Relaxed structures: Pnma Ni2Ge(001) on P63mc AlN(10-10)

4 cells of Ni2Ge(001) on 5 of AlN(10-10), with [100] along [0001]; the film is strained by +2.4% and −1.7% in the plane and −0.4% along its normal. The learned potential PET-MAD placed the film on the substrate, for up to three pairs of terminations. DFT then relaxed up to 6 Å on each side of the interface, with the rest of the substrate held and the rest of the film rigid, and the same atoms of each slab alone.

The interface (70 Al, 32 Ge, 70 N and 64 Ni atoms), relaxed in r2SCAN+rVV10:
236
Lattice="0 4.9718 0 -15.5079 0 0 0 0 46.08" pbc="T T F"
N -12.408 3.088 7.065
N -9.306 3.088 7.065
N -6.205 3.088 7.065
N -3.103 3.088 7.065
N -0.002 3.088 7.065
Al -12.409 4.838 7.261
Al -9.308 4.838 7.261
Al -6.206 4.838 7.261
Al -3.104 4.838 7.261
Al -0.003 4.838 7.261
Al -13.958 2.504 7.831
Al -10.856 2.504 7.831
Al -7.755 2.504 7.831
Al -4.653 2.504 7.831
Al -1.552 2.504 7.831
N -13.96 0.605 7.894
N -10.858 0.605 7.894
N -7.757 0.605 7.894
N -4.655 0.605 7.894
N -1.553 0.605 7.894
N -13.958 3.065 9.704
N -10.857 3.065 9.704
N -7.755 3.065 9.704
N -4.654 3.065 9.704
N -1.552 3.065 9.704
Al -13.958 4.949 9.74
Al -10.857 4.949 9.74
Al -7.755 4.949 9.74
Al -4.654 4.949 9.74
Al -1.552 4.949 9.74
N -12.408 0.586 10.591
N -9.306 0.586 10.591
N -6.205 0.586 10.591
N -3.103 0.586 10.591
N -0.002 0.586 10.591
Al -12.407 2.49 10.587
Al -9.306 2.49 10.587
Al -6.204 2.49 10.587
Al -3.103 2.49 10.587
Al -0.001 2.49 10.587
N -12.406 3.066 12.385
N -9.305 3.066 12.385
N -6.203 3.066 12.385
N -3.102 3.066 12.385
N 0 3.066 12.385
Al -12.406 4.963 12.385
Al -9.305 4.963 12.385
Al -6.203 4.963 12.385
Al -3.102 4.963 12.385
Al 0 4.963 12.385
N -13.957 0.58 13.28
N -10.855 0.58 13.28
N -7.754 0.58 13.28
N -4.652 0.58 13.28
N -1.551 0.58 13.28
Al -13.957 2.478 13.28
Al -10.855 2.478 13.28
Al -7.754 2.478 13.28
Al -4.652 2.478 13.28
Al -1.551 2.478 13.28
N -13.957 3.066 15.071
N -10.855 3.066 15.071
N -7.754 3.066 15.071
N -4.652 3.066 15.071
N -1.551 3.066 15.071
Al -13.957 4.963 15.071
Al -10.855 4.963 15.071
Al -7.754 4.963 15.071
Al -4.652 4.963 15.071
Al -1.551 4.963 15.071
N -12.406 0.58 15.966
N -9.305 0.58 15.966
N -6.203 0.58 15.966
N -3.102 0.58 15.966
N 0 0.58 15.966
Al -12.406 2.478 15.966
Al -9.305 2.478 15.966
Al -6.203 2.478 15.966
Al -3.102 2.478 15.966
Al 0 2.478 15.966
N -12.406 3.066 17.757
N -9.305 3.066 17.757
N -6.203 3.066 17.757
N -3.102 3.066 17.757
N 0 3.066 17.757
Al -12.406 4.963 17.757
Al -9.305 4.963 17.757
Al -6.203 4.963 17.757
Al -3.102 4.963 17.757
Al 0 4.963 17.757
N -13.957 0.58 18.652
N -10.855 0.58 18.652
N -7.754 0.58 18.652
N -4.652 0.58 18.652
N -1.551 0.58 18.652
Al -13.957 2.478 18.652
Al -10.855 2.478 18.652
Al -7.754 2.478 18.652
Al -4.652 2.478 18.652
Al -1.551 2.478 18.652
N -13.957 3.061 20.437
N -1.55 3.061 20.437
Al -13.951 4.953 20.423
Al -1.555 4.953 20.422
N -10.868 3.063 20.457
N -7.753 3.065 20.46
N -4.638 3.063 20.457
Al -10.866 4.965 20.453
Al -7.753 4.969 20.454
Al -4.64 4.964 20.453
N -12.428 0.572 21.346
N -9.313 0.581 21.34
N -6.192 0.581 21.34
N -3.078 0.571 21.346
N 0.001 0.573 21.271
Al -12.425 2.465 21.346
Al -9.313 2.475 21.346
Al -6.192 2.475 21.346
Al -3.081 2.465 21.346
Al 0.001 2.456 21.306
Al 0.001 4.935 23.027
Al -9.331 0.002 23.149
Al -6.173 0.002 23.149
N 0.001 3.071 23.087
N -12.47 3.073 23.152
N -9.332 3.087 23.155
N -6.172 3.087 23.156
N -3.035 3.073 23.152
Al -12.48 4.957 23.156
Al -3.024 4.956 23.156
N -10.909 0.619 23.918
N -7.752 0.628 23.902
N -4.594 0.619 23.919
N -14.05 0.599 23.972
N -1.455 0.598 23.974
Al -14.011 2.442 24.041
Al -1.494 2.441 24.043
Al -10.896 2.472 23.996
Al -7.752 2.483 23.984
Al -4.607 2.471 23.997
Ni -15.499 0.582 25.503
Ni -11.466 0.586 25.739
Ni -4.024 0.585 25.737
Ni -7.745 0.577 25.791
Ni -15.498 2.971 26.183
Ni -11.626 3.025 26.27
Ni -7.744 3.039 26.332
Ni -3.861 3.023 26.268
Ge -13.58 4.298 26.538
Ge -1.909 4.298 26.538
Ge -9.683 4.273 26.661
Ge -5.804 4.272 26.66
Ni -13.576 1.619 27.049
Ni -1.912 1.619 27.049
Ni -9.671 1.653 27.155
Ni -5.817 1.652 27.155
Ni -15.498 4.864 27.956
Ni -11.687 4.855 28.045
Ni -3.8 4.855 28.044
Ni -7.742 4.857 28.096
Ge -15.498 2.185 28.398
Ge -11.652 2.17 28.43
Ge -3.834 2.17 28.429
Ge -7.743 2.178 28.482
Ni -13.586 3.463 29.064
Ni -9.712 3.472 29.084
Ni -5.774 3.472 29.084
Ni -1.901 3.463 29.064
Ni -13.569 0.982 29.652
Ni -9.691 0.983 29.666
Ni -5.794 0.983 29.665
Ni -1.917 0.982 29.652
Ge -15.497 4.658 30.315
Ge -11.629 4.666 30.367
Ge -7.743 4.672 30.394
Ge -3.857 4.665 30.366
Ni -15.497 2.34 30.756
Ni -11.623 2.345 30.767
Ni -3.862 2.345 30.767
Ni -7.743 2.352 30.788
Ni -13.558 4.085 31.586
Ni -9.681 4.085 31.586
Ni -5.804 4.085 31.586
Ni -1.927 4.085 31.586
Ge -13.558 1.755 31.973
Ge -9.681 1.755 31.973
Ge -5.804 1.755 31.973
Ge -1.927 1.755 31.973
Ni -15.497 0.51 32.664
Ni -11.62 0.51 32.664
Ni -7.743 0.51 32.664
Ni -3.866 0.51 32.664
Ni -15.497 2.996 33.245
Ni -11.62 2.996 33.245
Ni -7.743 2.996 33.245
Ni -3.866 2.996 33.245
Ge -13.558 4.241 33.937
Ge -9.681 4.241 33.937
Ge -5.804 4.241 33.937
Ge -1.927 4.241 33.937
Ni -13.559 1.59 34.299
Ni -9.682 1.59 34.299
Ni -5.805 1.59 34.299
Ni -1.928 1.59 34.299
Ni -15.498 4.811 35.19
Ni -11.621 4.811 35.19
Ni -7.744 4.811 35.19
Ni -3.867 4.811 35.19
Ge -15.497 2.178 35.548
Ge -11.62 2.178 35.548
Ge -7.743 2.178 35.548
Ge -3.866 2.178 35.548
Ni -13.557 3.417 36.222
Ni -9.68 3.417 36.222
Ni -5.803 3.417 36.222
Ni -1.926 3.417 36.222
Ni -13.559 0.943 36.722
Ni -9.682 0.943 36.722
Ni -5.805 0.943 36.722
Ni -1.928 0.943 36.722
Ge -15.499 4.797 37.598
Ge -11.622 4.797 37.598
Ge -7.745 4.797 37.598
Ge -3.868 4.797 37.598
Ni -15.498 2.417 37.911
Ni -11.621 2.417 37.911
Ni -7.745 2.417 37.911
Ni -3.868 2.417 37.911
Ni -13.561 4.067 38.617
Ni -9.684 4.067 38.617
Ni -5.807 4.067 38.617
Ni -1.93 4.067 38.617
Ge -13.56 1.639 39.065
Ge -9.683 1.639 39.065
Ge -5.806 1.639 39.065
Ge -1.929 1.639 39.065

The strained slab of Pnma Ni2Ge(001) alone (32 Ge and 64 Ni atoms), relaxed in r2SCAN+rVV10:
96
Lattice="0 4.9718 0 -15.5079 0 0 0 0 26.88" pbc="T T F"
Ni -15.494 0.616 6.871
Ni -11.617 0.616 6.871
Ni -7.74 0.616 6.871
Ni -3.863 0.616 6.871
Ni -15.494 2.988 7.221
Ni -11.617 2.988 7.221
Ni -7.74 2.988 7.221
Ni -3.863 2.988 7.221
Ge -13.556 4.276 7.406
Ge -9.679 4.276 7.406
Ge -5.802 4.276 7.406
Ge -1.925 4.276 7.406
Ni -13.556 1.601 8.07
Ni -9.679 1.601 8.07
Ni -5.802 1.601 8.07
Ni -1.925 1.601 8.07
Ni -15.493 4.766 9.056
Ni -11.616 4.766 9.056
Ni -7.739 4.766 9.056
Ni -3.862 4.766 9.056
Ge -15.494 2.137 9.357
Ge -11.617 2.137 9.357
Ge -7.74 2.137 9.357
Ge -3.863 2.137 9.357
Ni -13.555 3.409 10.046
Ni -9.678 3.409 10.046
Ni -5.801 3.409 10.046
Ni -1.924 3.409 10.046
Ni -13.556 0.925 10.601
Ni -9.679 0.925 10.601
Ni -5.802 0.925 10.601
Ni -1.925 0.925 10.601
Ge -15.495 4.608 11.341
Ge -11.618 4.608 11.341
Ge -7.741 4.608 11.341
Ge -3.864 4.608 11.341
Ni -15.495 2.275 11.71
Ni -11.618 2.275 11.71
Ni -7.741 2.275 11.71
Ni -3.864 2.275 11.71
Ni -13.556 4.02 12.543
Ni -9.679 4.02 12.543
Ni -5.802 4.02 12.543
Ni -1.925 4.02 12.543
Ge -13.556 1.69 12.93
Ge -9.679 1.69 12.93
Ge -5.802 1.69 12.93
Ge -1.925 1.69 12.93
Ni -15.495 0.445 13.621
Ni -11.618 0.445 13.621
Ni -7.741 0.445 13.621
Ni -3.864 0.445 13.621
Ni -15.495 2.931 14.202
Ni -11.618 2.931 14.202
Ni -7.741 2.931 14.202
Ni -3.864 2.931 14.202
Ge -13.556 4.176 14.894
Ge -9.679 4.176 14.894
Ge -5.802 4.176 14.894
Ge -1.925 4.176 14.894
Ni -13.556 1.526 15.256
Ni -9.68 1.526 15.256
Ni -5.803 1.526 15.256
Ni -1.926 1.526 15.256
Ni -15.495 4.746 16.147
Ni -11.619 4.746 16.147
Ni -7.742 4.746 16.147
Ni -3.865 4.746 16.147
Ge -15.495 2.113 16.505
Ge -11.618 2.113 16.505
Ge -7.741 2.113 16.505
Ge -3.864 2.113 16.505
Ni -13.555 3.352 17.179
Ni -9.678 3.352 17.179
Ni -5.801 3.352 17.179
Ni -1.924 3.352 17.179
Ni -13.557 0.878 17.679
Ni -9.68 0.878 17.679
Ni -5.803 0.878 17.679
Ni -1.926 0.878 17.679
Ge -15.497 4.732 18.555
Ge -11.62 4.732 18.555
Ge -7.743 4.732 18.555
Ge -3.866 4.732 18.555
Ni -15.496 2.352 18.868
Ni -11.619 2.352 18.868
Ni -7.742 2.352 18.868
Ni -3.865 2.352 18.868
Ni -13.559 4.003 19.574
Ni -9.682 4.003 19.574
Ni -5.805 4.003 19.574
Ni -1.928 4.003 19.574
Ge -13.558 1.574 20.022
Ge -9.681 1.574 20.022
Ge -5.804 1.574 20.022
Ge -1.927 1.574 20.022

The interface (70 Al, 32 Ge, 70 N and 64 Ni atoms), relaxed in r2SCAN+rVV10:
236
Lattice="0 4.9718 0 -15.5079 0 0 0 0 46.08" pbc="T T F"
N -12.408 3.088 7.065
N -9.306 3.088 7.065
N -6.205 3.088 7.065
N -3.103 3.088 7.065
N -0.002 3.088 7.065
Al -12.409 4.838 7.261
Al -9.308 4.838 7.261
Al -6.206 4.838 7.261
Al -3.104 4.838 7.261
Al -0.003 4.838 7.261
Al -13.958 2.504 7.831
Al -10.856 2.504 7.831
Al -7.755 2.504 7.831
Al -4.653 2.504 7.831
Al -1.552 2.504 7.831
N -13.96 0.605 7.894
N -10.858 0.605 7.894
N -7.757 0.605 7.894
N -4.655 0.605 7.894
N -1.553 0.605 7.894
N -13.958 3.065 9.704
N -10.857 3.065 9.704
N -7.755 3.065 9.704
N -4.654 3.065 9.704
N -1.552 3.065 9.704
Al -13.958 4.949 9.74
Al -10.857 4.949 9.74
Al -7.755 4.949 9.74
Al -4.654 4.949 9.74
Al -1.552 4.949 9.74
N -12.408 0.586 10.59
N -9.306 0.586 10.59
N -6.205 0.586 10.59
N -3.103 0.586 10.59
N -0.002 0.586 10.59
Al -12.407 2.49 10.587
Al -9.306 2.49 10.587
Al -6.204 2.49 10.587
Al -3.103 2.49 10.587
Al -0.001 2.49 10.587
N -12.406 3.066 12.385
N -9.305 3.066 12.385
N -6.203 3.066 12.385
N -3.102 3.066 12.385
N 0 3.066 12.385
Al -12.406 4.963 12.385
Al -9.305 4.963 12.385
Al -6.203 4.963 12.385
Al -3.102 4.963 12.385
Al 0 4.963 12.385
N -13.957 0.58 13.28
N -10.855 0.58 13.28
N -7.754 0.58 13.28
N -4.652 0.58 13.28
N -1.551 0.58 13.28
Al -13.957 2.478 13.28
Al -10.855 2.478 13.28
Al -7.754 2.478 13.28
Al -4.652 2.478 13.28
Al -1.551 2.478 13.28
N -13.957 3.066 15.071
N -10.855 3.066 15.071
N -7.754 3.066 15.071
N -4.652 3.066 15.071
N -1.551 3.066 15.071
Al -13.957 4.963 15.071
Al -10.855 4.963 15.071
Al -7.754 4.963 15.071
Al -4.652 4.963 15.071
Al -1.551 4.963 15.071
N -12.406 0.58 15.966
N -9.305 0.58 15.966
N -6.203 0.58 15.966
N -3.102 0.58 15.966
N 0 0.58 15.966
Al -12.406 2.478 15.966
Al -9.305 2.478 15.966
Al -6.203 2.478 15.966
Al -3.102 2.478 15.966
Al 0 2.478 15.966
N -12.406 3.066 17.757
N -9.305 3.066 17.757
N -6.203 3.066 17.757
N -3.102 3.066 17.757
N 0 3.066 17.757
Al -12.406 4.963 17.757
Al -9.305 4.963 17.757
Al -6.203 4.963 17.757
Al -3.102 4.963 17.757
Al 0 4.963 17.757
N -13.957 0.58 18.652
N -10.855 0.58 18.652
N -7.754 0.58 18.652
N -4.652 0.58 18.652
N -1.551 0.58 18.652
Al -13.957 2.478 18.652
Al -10.855 2.478 18.652
Al -7.754 2.478 18.652
Al -4.652 2.478 18.652
Al -1.551 2.478 18.652
N -4.65 3.068 20.437
N -1.554 3.069 20.437
Al -4.655 4.962 20.43
Al -1.548 4.962 20.43
Al -13.972 0.002 20.46
Al -10.856 0.005 20.456
Al -7.739 0.002 20.46
N -13.971 3.07 20.453
N -10.855 3.073 20.453
N -7.741 3.071 20.453
N -12.415 0.59 21.346
N -9.297 0.589 21.345
N -3.102 0.581 21.284
Al -12.416 2.482 21.327
Al -9.295 2.482 21.327
Al -6.182 2.475 21.337
Al -3.102 2.466 21.315
Al -0.021 2.475 21.337
N -6.178 0.582 21.357
N -0.025 0.582 21.357
N -12.425 3.104 23.137
N -9.286 3.104 23.137
N -6.155 3.091 23.141
N -3.102 3.081 23.1
N -0.048 3.091 23.141
Al -3.102 4.953 23.054
Al -12.43 0.02 23.167
Al -9.282 0.021 23.166
Al -6.127 0.008 23.187
Al -0.077 0.008 23.187
N -14.008 0.629 23.932
N -10.856 0.636 23.937
N -7.703 0.63 23.931
Al -13.982 2.465 23.931
Al -10.856 2.471 23.915
Al -7.729 2.465 23.93
N -4.553 0.611 24.001
N -1.651 0.611 24.001
Al -4.625 2.444 24.012
Al -1.579 2.444 24.013
Ni -3.103 0.717 25.552
Ni -14.387 0.718 25.831
Ni -7.335 0.718 25.831
Ni -10.855 0.783 25.884
Ge -3.106 3.419 26.226
Ge -14.702 3.397 26.261
Ge -7.017 3.398 26.261
Ge -10.859 3.453 26.3
Ni -5.013 2.171 26.772
Ni -1.198 2.171 26.772
Ni -12.761 2.196 27.015
Ni -8.958 2.197 27.018
Ni -5.024 4.614 27.375
Ni -1.187 4.614 27.374
Ni -12.764 4.641 27.479
Ni -8.955 4.641 27.48
Ge -3.106 0.968 27.983
Ge -14.774 0.961 28.1
Ge -6.946 0.961 28.1
Ge -10.86 0.985 28.193
Ni -14.766 3.288 28.591
Ni -10.86 3.308 28.632
Ni -6.954 3.288 28.591
Ni -3.106 3.276 28.583
Ni -5.008 1.563 29.323
Ni -1.204 1.563 29.323
Ni -12.83 1.566 29.401
Ni -8.891 1.566 29.402
Ge -12.824 3.916 29.779
Ge -8.897 3.915 29.779
Ge -5.025 3.914 29.755
Ge -1.187 3.914 29.755
Ni -14.775 0.205 30.437
Ni -6.946 0.205 30.437
Ni -3.106 0.205 30.431
Ni -10.861 0.189 30.473
Ni -3.108 2.682 31.049
Ni -14.743 2.686 31.054
Ni -10.862 2.675 31.061
Ni -6.98 2.686 31.054
Ge -12.8 1.435 31.73
Ge -8.923 1.435 31.73
Ge -5.046 1.435 31.73
Ge -1.169 1.435 31.73
Ni -12.8 4.077 32.117
Ni -8.923 4.077 32.117
Ni -5.046 4.077 32.117
Ni -1.169 4.077 32.117
Ni -14.739 0.859 32.949
Ni -10.862 0.859 32.949
Ni -6.985 0.859 32.949
Ni -3.108 0.859 32.949
Ge -14.739 3.5 33.336
Ge -10.862 3.5 33.336
Ge -6.985 3.5 33.336
Ge -3.108 3.5 33.336
Ni -12.8 2.255 34.028
Ni -8.923 2.255 34.028
Ni -5.046 2.255 34.028
Ni -1.169 2.255 34.028
Ni -12.797 4.754 34.548
Ni -8.92 4.754 34.548
Ni -5.043 4.754 34.548
Ni -1.166 4.754 34.548
Ge -14.735 0.997 35.335
Ge -10.858 0.997 35.335
Ge -6.981 0.997 35.335
Ge -3.104 0.997 35.335
Ni -14.735 3.337 35.658
Ni -10.858 3.337 35.658
Ni -6.981 3.337 35.658
Ni -3.104 3.337 35.658
Ni -12.797 1.576 36.535
Ni -8.92 1.576 36.535
Ni -5.043 1.576 36.535
Ni -1.166 1.576 36.535
Ge -12.798 3.958 36.82
Ge -8.921 3.958 36.82
Ge -5.044 3.958 36.82
Ge -1.167 3.958 36.82
Ni -14.734 0.217 37.758
Ni -10.857 0.217 37.758
Ni -6.98 0.217 37.758
Ni -3.103 0.217 37.758
Ni -14.732 2.673 38.071
Ni -10.855 2.673 38.071
Ni -6.978 2.673 38.071
Ni -3.101 2.673 38.071
Ge -12.792 1.484 38.942
Ge -8.915 1.484 38.942
Ge -5.038 1.484 38.942
Ge -1.161 1.484 38.942
Ni -12.79 4.023 39.042
Ni -8.913 4.023 39.042
Ni -5.036 4.023 39.042
Ni -1.159 4.023 39.042

The strained slab of Pnma Ni2Ge(001) alone (32 Ge and 64 Ni atoms), relaxed in r2SCAN+rVV10:
96
Lattice="0 4.9718 0 -15.5079 0 0 0 0 26.88" pbc="T T F"
Ni -14.739 0.857 6.932
Ni -10.868 0.854 6.932
Ni -6.987 0.855 6.93
Ni -3.112 0.857 6.93
Ge -14.741 3.41 7.02
Ge -10.867 3.409 7.02
Ge -6.991 3.409 7.015
Ge -3.108 3.41 7.016
Ni -12.803 2.206 7.89
Ni -8.926 2.202 7.889
Ni -5.05 2.206 7.884
Ni -1.174 2.203 7.889
Ni -12.805 4.66 8.205
Ni -8.929 4.656 8.195
Ni -5.05 4.658 8.2
Ni -1.172 4.657 8.195
Ge -14.745 0.962 9.146
Ge -10.865 0.962 9.146
Ge -6.991 0.961 9.145
Ge -3.111 0.961 9.145
Ni -14.745 3.344 9.446
Ni -10.864 3.344 9.445
Ni -6.988 3.342 9.443
Ni -3.113 3.342 9.443
Ni -12.805 1.599 10.307
Ni -8.928 1.603 10.309
Ni -5.051 1.599 10.305
Ni -1.174 1.601 10.309
Ge -12.805 3.933 10.647
Ge -8.927 3.936 10.646
Ge -5.051 3.931 10.649
Ge -1.175 3.935 10.646
Ni -14.745 0.179 11.394
Ni -10.866 0.179 11.394
Ni -6.989 0.18 11.393
Ni -3.113 0.179 11.393
Ni -14.746 2.678 11.949
Ni -10.87 2.678 11.949
Ni -6.992 2.678 11.949
Ni -3.115 2.678 11.948
Ge -12.808 1.431 12.645
Ge -8.931 1.431 12.645
Ge -5.054 1.431 12.645
Ge -1.177 1.431 12.645
Ni -12.808 4.072 13.032
Ni -8.931 4.072 13.032
Ni -5.054 4.072 13.032
Ni -1.177 4.072 13.032
Ni -14.746 0.854 13.864
Ni -10.869 0.854 13.864
Ni -6.992 0.854 13.864
Ni -3.115 0.854 13.864
Ge -14.746 3.495 14.251
Ge -10.869 3.495 14.251
Ge -6.992 3.495 14.251
Ge -3.115 3.495 14.251
Ni -12.808 2.25 14.942
Ni -8.931 2.25 14.942
Ni -5.054 2.25 14.942
Ni -1.177 2.25 14.942
Ni -12.804 4.75 15.462
Ni -8.927 4.75 15.462
Ni -5.05 4.75 15.462
Ni -1.173 4.75 15.462
Ge -14.742 0.992 16.249
Ge -10.865 0.992 16.249
Ge -6.988 0.992 16.249
Ge -3.111 0.992 16.249
Ni -14.743 3.333 16.572
Ni -10.866 3.333 16.572
Ni -6.989 3.333 16.572
Ni -3.112 3.333 16.572
Ni -12.804 1.571 17.449
Ni -8.927 1.571 17.449
Ni -5.05 1.571 17.449
Ni -1.173 1.571 17.449
Ge -12.805 3.953 17.735
Ge -8.928 3.953 17.735
Ge -5.051 3.953 17.735
Ge -1.174 3.953 17.735
Ni -14.742 0.212 18.673
Ni -10.865 0.212 18.673
Ni -6.988 0.212 18.673
Ni -3.111 0.212 18.673
Ni -14.739 2.668 18.985
Ni -10.862 2.668 18.985
Ni -6.985 2.668 18.985
Ni -3.108 2.668 18.985
Ge -12.8 1.48 19.857
Ge -8.923 1.48 19.857
Ge -5.046 1.48 19.857
Ge -1.169 1.48 19.857
Ni -12.797 4.018 19.956
Ni -8.92 4.018 19.956
Ni -5.043 4.018 19.956
Ni -1.167 4.018 19.956

The interface (70 Al, 32 Ge, 70 N and 64 Ni atoms), relaxed in r2SCAN+rVV10:
236
Lattice="0 4.9718 0 -15.5079 0 0 0 0 46.08" pbc="T T F"
N -12.408 3.088 7.059
N -9.306 3.088 7.059
N -6.205 3.088 7.059
N -3.103 3.088 7.059
N -0.002 3.088 7.059
Al -12.409 4.838 7.256
Al -9.308 4.838 7.256
Al -6.206 4.838 7.256
Al -3.104 4.838 7.256
Al -0.003 4.838 7.256
Al -13.958 2.504 7.826
Al -10.856 2.504 7.826
Al -7.755 2.504 7.826
Al -4.653 2.504 7.826
Al -1.552 2.504 7.826
N -13.96 0.605 7.889
N -10.858 0.605 7.889
N -7.757 0.605 7.889
N -4.655 0.605 7.889
N -1.553 0.605 7.889
N -13.958 3.065 9.699
N -10.857 3.065 9.699
N -7.755 3.065 9.699
N -4.654 3.065 9.699
N -1.552 3.065 9.699
Al -13.958 4.949 9.735
Al -10.857 4.949 9.735
Al -7.755 4.949 9.735
Al -4.654 4.949 9.735
Al -1.552 4.949 9.735
N -12.408 0.586 10.585
N -9.306 0.586 10.585
N -6.205 0.586 10.585
N -3.103 0.586 10.585
N -0.002 0.586 10.585
Al -12.407 2.49 10.581
Al -9.306 2.49 10.581
Al -6.204 2.49 10.581
Al -3.103 2.49 10.581
Al -0.001 2.49 10.581
N -12.406 3.066 12.38
N -9.305 3.066 12.38
N -6.203 3.066 12.38
N -3.102 3.066 12.38
N 0 3.066 12.38
Al -12.406 4.963 12.38
Al -9.305 4.963 12.38
Al -6.203 4.963 12.38
Al -3.102 4.963 12.38
Al 0 4.963 12.38
N -13.957 0.58 13.275
N -10.855 0.58 13.275
N -7.754 0.58 13.275
N -4.652 0.58 13.275
N -1.551 0.58 13.275
Al -13.957 2.478 13.275
Al -10.855 2.478 13.275
Al -7.754 2.478 13.275
Al -4.652 2.478 13.275
Al -1.551 2.478 13.275
N -13.957 3.066 15.066
N -10.855 3.066 15.066
N -7.754 3.066 15.066
N -4.652 3.066 15.066
N -1.551 3.066 15.066
Al -13.957 4.963 15.066
Al -10.855 4.963 15.066
Al -7.754 4.963 15.066
Al -4.652 4.963 15.066
Al -1.551 4.963 15.066
N -12.406 0.58 15.961
N -9.305 0.58 15.961
N -6.203 0.58 15.961
N -3.102 0.58 15.961
N 0 0.58 15.961
Al -12.406 2.478 15.961
Al -9.305 2.478 15.961
Al -6.203 2.478 15.961
Al -3.102 2.478 15.961
Al 0 2.478 15.961
N -12.406 3.066 17.752
N -9.305 3.066 17.752
N -6.203 3.066 17.752
N -3.102 3.066 17.752
N 0 3.066 17.752
Al -12.406 4.963 17.752
Al -9.305 4.963 17.752
Al -6.203 4.963 17.752
Al -3.102 4.963 17.752
Al 0 4.963 17.752
N -13.957 0.58 18.647
N -10.855 0.58 18.647
N -7.754 0.58 18.647
N -4.652 0.58 18.647
N -1.551 0.58 18.647
Al -13.957 2.478 18.647
Al -10.855 2.478 18.647
Al -7.754 2.478 18.647
Al -4.652 2.478 18.647
Al -1.551 2.478 18.647
N -10.866 3.069 20.429
N -7.754 3.074 20.405
N -4.642 3.069 20.429
Al -10.857 4.963 20.433
Al -7.754 4.96 20.412
Al -4.651 4.963 20.433
N -13.957 3.063 20.465
N -1.55 3.063 20.465
Al -13.954 4.968 20.464
Al -1.553 4.968 20.464
N -9.3 0.591 21.28
N -6.207 0.591 21.28
Al -9.296 2.478 21.293
Al -6.211 2.478 21.293
N -12.394 0.582 21.363
N -3.113 0.582 21.363
N 0 0.577 21.387
Al -12.391 2.482 21.363
Al -3.117 2.482 21.363
Al 0 2.481 21.384
N -9.272 3.096 23.041
N -6.235 3.096 23.041
Al -9.242 0.002 23.058
Al -6.266 0.002 23.058
N -12.35 3.076 23.172
N -3.158 3.076 23.172
N 0 3.061 23.208
Al -12.334 4.962 23.16
Al -3.174 4.962 23.16
Al 0 4.951 23.188
N -13.911 0.596 24.014
N -10.76 0.625 23.985
N -7.754 0.638 23.96
N -4.747 0.625 23.985
N -1.597 0.596 24.014
Al -10.746 2.515 24.044
Al -4.761 2.515 24.045
Al -13.909 2.502 24.102
Al -7.754 2.52 24.053
Al -1.599 2.502 24.102
Ni -7.754 4.415 25.618
Ge -10.027 0.178 25.758
Ge -5.481 0.179 25.758
Ge -13.687 0.081 25.87
Ge -1.82 0.081 25.87
Ni -9.814 2.889 26.263
Ni -5.694 2.889 26.263
Ni -13.579 2.822 26.425
Ni -1.929 2.822 26.425
Ni -11.754 4.432 27.098
Ni -3.755 4.432 27.098
Ni 0 4.385 27.128
Ge 0 2.018 27.341
Ge -7.754 2.574 27.287
Ge -11.603 2.076 27.42
Ge -3.904 2.076 27.42
Ni -9.541 0.981 27.963
Ni -5.965 0.982 27.964
Ni -13.562 0.941 28.116
Ni -1.945 0.941 28.115
Ni -9.735 3.46 28.74
Ni -5.776 3.46 28.74
Ni -13.571 3.438 28.805
Ni -1.939 3.438 28.805
Ge -7.755 4.712 29.23
Ge -11.623 4.704 29.425
Ge -3.888 4.704 29.425
Ge -0.001 4.69 29.444
Ni -7.755 2.084 29.65
Ni -0.001 2.05 29.724
Ni -11.638 2.049 29.776
Ni -3.873 2.049 29.776
Ni -13.571 0.298 30.633
Ni -9.652 0.296 30.577
Ni -5.858 0.296 30.577
Ni -1.94 0.297 30.633
Ge -13.58 2.595 31.032
Ge -9.668 2.601 30.996
Ge -5.842 2.601 30.996
Ge -1.931 2.595 31.032
Ni -11.632 3.86 31.687
Ni -7.755 3.86 31.687
Ni -3.878 3.86 31.687
Ni -0.001 3.86 31.687
Ni -11.633 1.374 32.268
Ni -7.755 1.374 32.268
Ni -3.878 1.374 32.268
Ni -0.002 1.374 32.268
Ge -13.571 0.129 32.96
Ge -9.694 0.129 32.96
Ge -5.817 0.129 32.96
Ge -1.94 0.129 32.96
Ni -13.571 2.77 33.347
Ni -9.694 2.77 33.347
Ni -5.817 2.77 33.347
Ni -1.94 2.77 33.347
Ni -11.632 4.524 34.179
Ni -7.755 4.524 34.179
Ni -3.878 4.524 34.179
Ni -0.002 4.524 34.179
Ge -11.632 2.187 34.546
Ge -7.755 2.187 34.546
Ge -3.878 2.187 34.546
Ge -0.001 2.187 34.546
Ni -13.57 0.915 35.291
Ni -9.693 0.915 35.291
Ni -5.816 0.915 35.291
Ni -1.939 0.915 35.291
Ni -13.568 3.394 35.833
Ni -9.691 3.394 35.833
Ni -5.814 3.394 35.833
Ni -1.937 3.394 35.833
Ge -11.633 4.662 36.526
Ge -7.756 4.662 36.526
Ge -3.879 4.662 36.526
Ge -0.002 4.662 36.526
Ni -15.503 2.011 36.835
Ni -11.626 2.011 36.835
Ni -7.749 2.011 36.835
Ni -3.872 2.011 36.835
Ni -13.574 0.238 37.811
Ni -9.697 0.238 37.811
Ni -5.82 0.238 37.811
Ni -1.943 0.238 37.811
Ge -13.575 2.538 38.481
Ge -9.697 2.538 38.481
Ge -5.821 2.538 38.481
Ge -1.944 2.538 38.481
Ni -11.637 3.803 38.656
Ni -7.76 3.803 38.656
Ni -3.883 3.803 38.656
Ni -0.006 3.803 38.656
Ni -11.637 1.219 39.039
Ni -7.76 1.219 39.039
Ni -3.883 1.219 39.039
Ni -0.006 1.219 39.039
